Relaxed structures from a DFT study of the reaction Cu* + WF6(g) → [1 W in Cu's place, with 5 F adsorbed]* + CuF(g) at a top Cu atom (originally bonded to 1 O) on bare Cu2O(111)

They can include metastable forms and reference structures, such as a clean host or a free molecule. Learned potentials proposed many of the starting structures, and made any amorphous part.

A slab (Cu63F5O32W), relaxed in r2SCAN+rVV10 with the first 48 atoms held:
101
Lattice="11.9648 0 0 -5.9824 10.3618 0 0 0 27.5" pbc="T T F"
O 3.5 1.739 6
O 9.482 1.739 6
O 0.509 6.92 6
O 6.491 6.92 6
Cu -1.04 2.603 6.627
Cu 4.942 2.603 6.627
Cu -4.031 7.784 6.627
Cu 1.951 7.784 6.627
Cu 3.378 0.077 6.687
Cu 9.361 0.077 6.687
Cu 2.124 2.662 6.716
Cu 8.107 2.662 6.716
Cu 0.387 5.258 6.687
Cu 6.369 5.258 6.687
Cu -0.867 7.843 6.716
Cu 5.116 7.843 6.716
O 0.505 3.472 7.111
O 6.487 3.472 7.111
O -2.486 8.653 7.111
O 3.496 8.653 7.111
Cu -2.011 4.684 7.224
Cu 3.971 4.684 7.224
Cu -5.002 9.865 7.224
Cu 0.98 9.865 7.224
O -0.15 0.395 8.472
O 5.833 0.395 8.472
O -3.141 5.576 8.472
O 2.841 5.576 8.472
Cu 0.05 3.676 8.914
Cu 6.032 3.676 8.914
Cu -2.941 8.857 8.914
Cu 3.041 8.857 8.914
Cu 1.334 1.229 9.211
Cu 4.325 1.218 9.158
Cu 7.316 1.229 9.211
Cu 10.307 1.218 9.158
Cu -1.658 6.41 9.211
Cu 1.334 6.399 9.158
Cu 4.325 6.41 9.211
Cu 7.316 6.399 9.158
Cu 2.772 3.872 9.252
Cu 8.754 3.872 9.252
Cu -0.219 9.053 9.252
Cu 5.763 9.053 9.252
O 2.842 2.11 9.836
O 8.824 2.11 9.836
O -0.149 7.291 9.836
O 5.833 7.291 9.836
O 5.609 3.851 10.705
O 2.747 8.934 10.734
O -3.195 9.041 10.728
O -0.114 3.813 10.759
Cu -1.722 10.072 11.211
Cu 7.154 4.672 11.293
Cu -3.159 7.281 11.34
Cu 5.734 2.147 11.449
Cu -1.619 4.683 11.384
Cu 4.244 9.809 11.431
Cu 1.305 9.914 11.388
Cu -0.17 2.094 11.465
Cu 1.337 4.72 11.522
Cu 4.148 4.711 11.484
Cu 2.759 7.212 11.455
Cu -4.673 9.887 11.451
Cu 8.767 1.906 11.657
Cu 2.906 2.144 11.671
Cu 5.971 7.471 11.671
O 8.728 5.478 11.812
Cu -0.243 7.081 11.765
O 11.737 0.339 12.082
O 5.794 0.411 12.064
O 2.757 5.581 12.278
Cu -0.56 9.222 13.146
O 8.782 1.867 13.491
O 2.939 2.14 13.511
Cu -0.102 5.456 13.524
O 6.122 7.65 13.514
Cu -1.701 3.035 13.556
Cu 1.284 2.987 13.564
Cu -2.986 5.502 13.636
Cu 1.167 7.618 13.607
Cu 8.722 0.031 13.698
Cu 3.143 0.332 13.717
Cu 7.379 3.031 13.681
Cu 4.466 3.14 13.684
Cu 6.076 5.822 13.698
Cu 4.358 8.195 13.681
Cu -4.12 8.323 13.668
Cu -0.254 0.671 13.89
O 5.965 4.072 14.015
O -2.449 8.967 14.042
Cu -1.337 7.332 14.131
O 2.653 8.626 14.064
O -0.181 3.779 14.445
F -2.44 6.112 15.267
O -0.257 1.413 15.545
W -0.182 3.024 16.313
F 1.698 3.033 16.329
F 9.925 3.23 16.371
F -0.042 4.855 16.738
F -0.189 2.508 18.081

A slab (Cu63F5O32W), relaxed in r2SCAN+rVV10 with the first 48 atoms held:
101
Lattice="11.9648 0 0 -5.9824 10.3618 0 0 0 27.5" pbc="T T F"
O 3.5 1.739 6
O 9.482 1.739 6
O 0.509 6.92 6
O 6.491 6.92 6
Cu -1.04 2.603 6.627
Cu 4.942 2.603 6.627
Cu -4.031 7.784 6.627
Cu 1.951 7.784 6.627
Cu 3.378 0.077 6.687
Cu 9.361 0.077 6.687
Cu 2.124 2.662 6.716
Cu 8.107 2.662 6.716
Cu 0.387 5.258 6.687
Cu 6.369 5.258 6.687
Cu -0.867 7.843 6.716
Cu 5.116 7.843 6.716
O 0.505 3.472 7.111
O 6.487 3.472 7.111
O -2.486 8.653 7.111
O 3.496 8.653 7.111
Cu -2.011 4.684 7.224
Cu 3.971 4.684 7.224
Cu -5.002 9.865 7.224
Cu 0.98 9.865 7.224
O -0.15 0.395 8.472
O 5.833 0.395 8.472
O -3.141 5.576 8.472
O 2.841 5.576 8.472
Cu 0.05 3.676 8.914
Cu 6.032 3.676 8.914
Cu -2.941 8.857 8.914
Cu 3.041 8.857 8.914
Cu 1.334 1.229 9.211
Cu 4.325 1.218 9.158
Cu 7.316 1.229 9.211
Cu 10.307 1.218 9.158
Cu -1.658 6.41 9.211
Cu 1.334 6.399 9.158
Cu 4.325 6.41 9.211
Cu 7.316 6.399 9.158
Cu 2.772 3.872 9.252
Cu 8.754 3.872 9.252
Cu -0.219 9.053 9.252
Cu 5.763 9.053 9.252
O 2.842 2.11 9.836
O 8.824 2.11 9.836
O -0.149 7.291 9.836
O 5.833 7.291 9.836
O 5.601 3.84 10.706
O 2.74 8.93 10.733
O -3.205 9.038 10.727
O -0.11 3.817 10.759
Cu -1.73 10.069 11.211
Cu 7.142 4.665 11.298
Cu -3.174 7.278 11.336
Cu -1.621 4.679 11.383
Cu 4.235 9.798 11.44
Cu 1.294 9.896 11.398
Cu -0.177 2.096 11.461
Cu 5.732 2.139 11.46
Cu 1.338 4.727 11.523
Cu 4.162 4.727 11.495
Cu 2.764 7.214 11.473
Cu -4.683 9.879 11.457
Cu 8.757 1.928 11.658
Cu 2.878 2.103 11.67
Cu 5.942 7.476 11.672
O 8.721 5.472 11.8
Cu -0.235 7.08 11.763
O 11.725 0.339 12.08
O 5.785 0.402 12.075
O 2.76 5.578 12.286
Cu -0.588 9.225 13.159
O 8.753 1.903 13.492
O 2.896 2.098 13.51
Cu -1.715 3.051 13.55
Cu -0.085 5.461 13.524
O 6.075 7.623 13.517
Cu 1.255 2.972 13.565
Cu -3.012 5.513 13.621
Cu 1.159 7.637 13.611
Cu 8.705 0.06 13.693
Cu 3.098 0.286 13.709
Cu 7.321 3.037 13.658
Cu 4.42 3.112 13.659
Cu 6.023 5.79 13.671
Cu 4.318 8.211 13.671
Cu -4.155 8.283 13.666
Cu -0.296 0.673 13.887
O -2.482 8.925 14.045
O 5.897 4.052 14.05
Cu -1.349 7.32 14.122
O 2.623 8.662 14.092
O -0.196 3.786 14.446
F -2.462 6.095 15.255
O -0.302 1.417 15.541
W -0.216 3.027 16.313
F 1.662 3.019 16.338
F 9.893 3.249 16.364
F -0.064 4.856 16.742
F -0.235 2.508 18.079

A slab (Cu63F5O32W), relaxed in r2SCAN+rVV10 with the first 48 atoms held:
101
Lattice="11.9648 0 0 -5.9824 10.3618 0 0 0 27.5" pbc="T T F"
O 3.5 1.739 6
O 9.482 1.739 6
O 0.509 6.92 6
O 6.491 6.92 6
Cu -1.04 2.603 6.627
Cu 4.942 2.603 6.627
Cu -4.031 7.784 6.627
Cu 1.951 7.784 6.627
Cu 3.378 0.077 6.687
Cu 9.361 0.077 6.687
Cu 2.124 2.662 6.716
Cu 8.107 2.662 6.716
Cu 0.387 5.258 6.687
Cu 6.369 5.258 6.687
Cu -0.867 7.843 6.716
Cu 5.116 7.843 6.716
O 0.505 3.472 7.111
O 6.487 3.472 7.111
O -2.486 8.653 7.111
O 3.496 8.653 7.111
Cu -2.011 4.684 7.224
Cu 3.971 4.684 7.224
Cu -5.002 9.865 7.224
Cu 0.98 9.865 7.224
O -0.15 0.395 8.472
O 5.833 0.395 8.472
O -3.141 5.576 8.472
O 2.841 5.576 8.472
Cu 0.05 3.676 8.914
Cu 6.032 3.676 8.914
Cu -2.941 8.857 8.914
Cu 3.041 8.857 8.914
Cu 1.334 1.229 9.211
Cu 4.325 1.218 9.158
Cu 7.316 1.229 9.211
Cu 10.307 1.218 9.158
Cu -1.658 6.41 9.211
Cu 1.334 6.399 9.158
Cu 4.325 6.41 9.211
Cu 7.316 6.399 9.158
Cu 2.772 3.872 9.252
Cu 8.754 3.872 9.252
Cu -0.219 9.053 9.252
Cu 5.763 9.053 9.252
O 2.842 2.11 9.836
O 8.824 2.11 9.836
O -0.149 7.291 9.836
O 5.833 7.291 9.836
O 5.634 4.026 10.658
O 2.664 8.874 10.731
O -3.194 9.093 10.739
O -0.175 3.731 10.768
Cu -1.717 10.051 11.336
Cu -1.666 4.621 11.415
Cu 7.19 4.775 11.389
Cu -3.203 7.368 11.412
Cu 4.159 9.723 11.443
Cu 1.258 9.923 11.356
Cu -0.228 2.01 11.475
Cu 5.727 2.348 11.472
Cu 4.166 4.787 11.547
Cu 2.673 7.173 11.527
Cu -4.736 9.835 11.452
Cu 1.302 4.573 11.551
Cu 8.612 2.014 11.653
Cu 2.873 2.105 11.668
Cu -0.247 7.074 11.661
Cu 5.802 7.299 11.68
O -3.16 5.591 11.931
O 5.792 0.574 11.953
O 11.646 0.251 12.073
O 2.678 5.517 12.303
O 8.36 1.938 13.465
O 3.002 2.132 13.505
Cu 4.511 3.268 13.475
Cu 5.784 5.307 13.456
O -0.363 6.856 13.499
O 5.763 7.217 13.526
Cu -0.326 9.83 13.489
Cu 1.254 2.776 13.601
Cu 6.898 3.199 13.554
Cu 8.412 0.121 13.699
Cu 10.008 2.745 13.721
Cu 8.456 5.122 13.664
Cu 4.152 8.088 13.693
Cu 2.995 0.315 13.802
Cu 1.141 7.892 13.792
Cu -4.64 8.161 13.785
Cu -0.156 0.352 13.905
Cu -0.432 5.075 13.907
Cu -1.776 7.957 13.9
O 2.607 8.796 14.289
O -3.154 8.986 14.385
O -0.343 3.325 14.48
F 7.861 4.338 15.165
O -0.11 1 15.605
F 1.631 2.919 16.305
W -0.217 2.59 16.386
F 9.894 2.519 16.559
F -0.394 4.448 16.737
F -0.017 2.125 18.153
